Relaxed structures: C2/c LaNbO4(22-1) on R-3m NaLuS2(0001)

1 cell of LaNbO4(22-1) on 4 of NaLuS2(0001), with [1-10] along [1-100]; the film is strained by +0.1% and −3.5% in the plane and +2.5% along its normal. The learned potential PET-MAD placed the film on the substrate, for up to three pairs of terminations. DFT then relaxed up to 6 Å on each side of the interface, with the rest of the substrate held and the rest of the film rigid, and the same atoms of each slab alone.

The interface (12 La, 12 Lu, 12 Na, 12 Nb, 48 O and 24 S atoms), relaxed in r2SCAN+rVV10:
120
Lattice="-5.7972 -3.347 0 3.8648 -6.6941 0 0 0 53.76" pbc="T T F"
Na -0.026 -6.708 7.384
Na -1.958 -3.361 7.384
S -1.94 -7.812 8.795
S 1.935 -7.807 8.754
S -3.872 -4.465 8.795
S 0.002 -4.46 8.754
Lu -0.024 -8.936 10.281
Lu -1.957 -5.589 10.281
Lu 1.946 -5.572 10.252
Lu 0.013 -2.225 10.252
S 0.012 -6.685 11.749
S -1.921 -3.338 11.749
S 3.851 -6.701 11.755
S 1.918 -3.354 11.755
Na -1.932 -7.81 13.53
Na -3.865 -4.463 13.53
Na 0 -4.463 13.53
Na -1.932 -1.116 13.53
S -1.932 -5.578 15.322
S 1.932 -5.578 15.322
S -3.865 -2.231 15.322
S 0 -2.231 15.322
Lu 0 -6.694 16.8
Lu -1.932 -3.347 16.8
Lu 1.932 -3.347 16.8
Lu 0 0 16.8
S -1.932 -7.81 18.278
S -3.865 -4.463 18.278
S 0 -4.463 18.278
S -1.932 -1.116 18.278
Na -1.932 -5.578 20.069
Na 1.932 -5.578 20.069
Na -3.865 -2.231 20.069
Na 0 -2.231 20.069
S 1.92 -3.331 21.82
S 0.025 -6.731 21.857
S -1.96 -3.308 21.895
S -0.002 -0.03 21.869
Lu -1.954 -7.843 23.302
Lu -3.901 -4.475 23.342
Lu 0.024 -4.464 23.275
Lu 1.943 -7.789 23.411
S -1.956 -5.63 24.594
S 1.949 -5.534 24.772
S 0.019 -2.241 24.921
S -0.024 -8.894 24.962
Na -1.941 -3.569 26.059
Na -0.038 -6.385 26.242
O -1.463 -5.148 27.518
O 1.001 -6.479 28.288
O -3.64 -6.937 28.472
O -1.921 -9.702 28.604
La 0.188 -8.657 29.01
Nb 2.296 -5.394 28.992
La 0.363 -2.113 28.957
Nb -1.828 -5.444 29.205
O -3.408 -4.363 29.449
O -1.363 -7.226 29.844
O -0.528 -4.209 29.835
O -1.679 -1.423 30.311
O 2.057 -5.279 30.839
O -3.928 -2.608 31.397
O 0.816 -2.18 31.38
O -2.162 -5.434 31.733
La 0.113 -4.482 32.143
Nb -3.692 -4.376 32.062
La -1.859 -7.861 32.219
Nb -1.924 -1.242 32.161
O 0.405 -6.916 32.603
O 3.296 -6.865 32.844
O -1.679 -2.978 32.864
O 1.976 -3.872 33.591
O -3.904 -4.261 33.9
O -1.261 -8.017 34.605
O -0.242 -5.114 34.599
O 1.58 -7.963 34.88
Nb 0.062 -6.888 35.228
La -0.052 -0.29 35.286
Nb 1.702 -3.778 35.423
La -2.049 -3.682 35.362
O 0.184 -2.702 35.769
O -2.774 -5.993 36.046
O 2.008 -5.552 36.051
O -3.994 -3.056 36.749
O -0.211 -6.792 37.058
O -1.433 -3.854 37.763
O -0.414 -0.951 37.757
O 1.408 -3.8 38.038
La -2.157 -6.168 38.444
Nb -0.11 -2.725 38.386
La 1.644 -6.213 38.52
Nb -4.267 -2.962 38.581
O -1.921 -8.58 38.927
O -3.962 -4.736 39.209
O -2.947 -1.83 39.204
O -0.301 -5.587 39.907
O -0.384 -2.629 40.216
O -2.525 -6.851 40.916
O 2.198 -6.348 40.926
O -4.597 -2.943 41.178
Nb -2.263 -8.599 41.585
La -2.334 -2.003 41.577
Nb -0.553 -5.472 41.736
La -4.316 -5.344 41.665
O -2.07 -4.403 41.98
O -0.275 -7.255 42.394
O 0.747 -4.296 42.39
O -0.477 -1.268 42.963
O -2.539 -8.425 43.429
O -3.672 -5.614 44.007
O -2.832 -2.632 44.017
O -0.807 -5.456 44.297
La -0.556 -7.895 44.738
Nb -2.382 -4.415 44.739
La 1.23 -4.381 44.694
Nb -0.736 -1.122 44.806
O 1.542 -6.849 45.238
O -0.525 -2.904 45.388
O -5.274 -3.35 45.493
O -2.599 -4.743 46.433

The strained slab of C2/c LaNbO4(22-1) alone (12 La, 12 Nb and 48 O atoms), relaxed in r2SCAN+rVV10:
72
Lattice="-5.7972 -3.347 0 3.8648 -6.6941 0 0 0 33.6" pbc="T T F"
O -1.596 -5.194 7.231
O 1.039 -6.475 8.207
O -3.674 -6.949 8.293
O -1.898 -9.71 8.42
La 0.218 -8.642 8.944
Nb -1.814 -5.459 8.924
Nb 2.324 -5.382 8.885
La 0.377 -2.114 8.991
O -3.367 -4.381 9.377
O -1.401 -7.247 9.674
O -0.528 -4.242 9.651
O -1.66 -1.411 10.257
O 2.064 -5.259 10.733
O -3.918 -2.607 11.302
O 0.842 -2.195 11.32
O -2.129 -5.455 11.712
La 0.111 -4.506 12.025
Nb -3.641 -4.381 11.971
La -1.864 -7.859 12.111
Nb -1.934 -1.25 12.105
O 0.397 -6.917 12.513
O 3.281 -6.864 12.76
O -1.685 -3.003 12.77
O 1.976 -3.88 13.487
O -3.904 -4.269 13.797
O -1.261 -8.025 14.501
O -0.242 -5.122 14.496
O 1.58 -7.971 14.777
Nb 0.062 -6.896 15.124
La -0.052 -0.298 15.182
Nb 1.702 -3.786 15.319
La -2.049 -3.691 15.258
O 0.184 -2.71 15.665
O -2.774 -6.002 15.943
O 2.008 -5.56 15.948
O -3.994 -3.064 16.645
O -0.211 -6.8 16.955
O -1.433 -3.862 17.659
O -0.414 -0.959 17.654
O 1.408 -3.808 17.935
La -2.157 -6.176 18.34
Nb -0.11 -2.733 18.282
La 1.644 -6.222 18.416
Nb -4.267 -2.97 18.477
O -1.921 -8.588 18.823
O -3.962 -4.744 19.106
O -2.947 -1.839 19.101
O -0.301 -5.595 19.803
O -0.384 -2.637 20.113
O -2.525 -6.86 20.813
O 2.198 -6.356 20.823
O -4.597 -2.952 21.075
Nb -2.263 -8.607 21.481
La -2.334 -2.011 21.474
Nb -0.553 -5.481 21.633
La -4.316 -5.352 21.561
O -2.07 -4.412 21.877
O -0.275 -7.263 22.29
O 0.747 -4.305 22.287
O -0.477 -1.276 22.86
O -2.539 -8.433 23.325
O -3.672 -5.623 23.904
O -2.832 -2.64 23.913
O -0.807 -5.465 24.194
La -0.556 -7.903 24.634
Nb -2.382 -4.423 24.636
La 1.23 -4.39 24.591
Nb -0.736 -1.131 24.703
O 1.542 -6.858 25.135
O -0.525 -2.912 25.284
O -5.274 -3.358 25.39
O -2.599 -4.752 26.329
